Relaxed point defects in SeTe4Cd5 (I-4)

Each is one defect in a periodic cell, named by the atoms that it adds and removes. Nearby atoms may have rearranged, and its site needn't be the most stable one. Unless it was free, the lattice is the bulk crystal's, which may come from another functional.

One Cd vacancy (Cd49Se10Te40, charge -2), relaxed in r2SCAN+rVV10:
99
Lattice="10.1708 10.1708 6.4311 -10.1708 0 12.8622 15.2561 -5.0854 3.2155" pbc="T T T"
Cd 5.076 0.025 1.626
Se 15.253 -5.069 3.231
Te 11.208 -2.987 3.247
Te 7.161 -1.022 3.22
Te 3.011 1.058 3.214
Cd 16.088 -3.076 4.832
Cd -1.891 1.089 4.801
Cd 3.999 3.193 4.844
Cd 10.198 5.062 4.848
Cd 1.96 -0.941 4.901
Cd 8.237 0.96 4.948
Cd 12.256 -1.039 5.043
Te 1.831 4.215 6.231
Te 4.066 -2.077 6.42
Se -0.002 0.026 6.415
Se 10.196 -0.004 6.446
Se 20.32 -0.006 6.443
Te 6.094 2.069 6.419
Te 12.255 4.022 6.437
Te 8.099 6.1 6.43
Te 14.384 -1.83 6.622
Te 16.13 1.822 6.627
Cd 1.033 2.09 7.813
Cd 9.228 -1.973 7.95
Cd 9.188 8.217 7.949
Cd -5.075 0.024 8.016
Cd 5.082 0.002 8.043
Cd 21.285 1.957 7.957
Cd 17.148 3.991 8.017
Cd 3.083 5.911 8.024
Cd 11.259 1.884 8.062
Cd 7.046 4.095 8.141
Cd 13.299 6.03 8.119
Te 13.424 0.867 9.454
Te 11.228 -3.009 9.642
Te -3.011 -1.012 9.646
Te 7.159 -1.028 9.648
Te 2.987 1.042 9.613
Te -1.02 3.023 9.585
Te 9.165 3 9.646
Te 19.286 3.005 9.64
Se 5.072 5.081 9.633
Se 15.258 5.053 9.632
Te 11.193 7.152 9.646
Te 7.155 9.169 9.656
Cd 14.218 2.994 11.036
Cd 6.049 7.044 11.145
Cd 16.224 7.011 11.134
Cd 6.048 -3.131 11.168
Cd 12.17 -0.83 11.248
Cd 4.114 3.117 11.154
Cd 0.005 5.076 11.2
Cd 20.337 5.064 11.225
Cd 1.963 -0.954 11.331
Cd -1.932 1.015 11.321
Cd 10.172 5.074 11.265
Cd 8.211 0.973 11.364
Te 16.276 2.052 12.805
Te 12.26 4.029 12.841
Te 8.105 -4.057 12.866
Te 4.062 -2.053 12.87
Se 0.004 0.006 12.861
Se 10.182 -0.006 12.855
Te -4.054 2.075 12.854
Te 6.095 2.062 12.879
Te 2.065 4.061 12.86
Te 8.092 6.108 12.868
Te 18.271 6.1 12.86
Te 4.058 8.094 12.868
Cd -0.956 -1.963 14.383
Cd 9.179 -1.929 14.402
Cd 1.008 1.942 14.408
Cd 11.129 1.956 14.387
Cd 9.205 8.244 14.353
Cd 5.088 -0.001 14.54
Cd 17.2 4.069 14.526
Cd 13.295 6.035 14.543
Cd 3.117 -4.101 14.578
Cd -3.149 4.122 14.587
Cd 7.053 4.106 14.585
Cd 3.143 6.037 14.576
Te 7.158 -1.023 16.131
Te 3.02 1.02 16.135
Te 13.196 1.003 16.07
Te -1.023 3.009 16.078
Te 9.135 2.983 16.112
Se 5.091 5.069 16.104
Se 15.26 5.074 16.075
Te 1.029 7.153 16.089
Te 11.192 7.154 16.065
Cd 14.286 3.109 17.594
Cd 6.072 7.048 17.593
Cd 4.26 3.071 17.699
Cd 10.162 5.082 17.681
Cd 1.956 9.216 17.794
Cd 8.088 1.031 17.91
Te 12.245 4.064 19.297
Te 8.1 6.092 19.308
Te 4.071 8.106 19.298
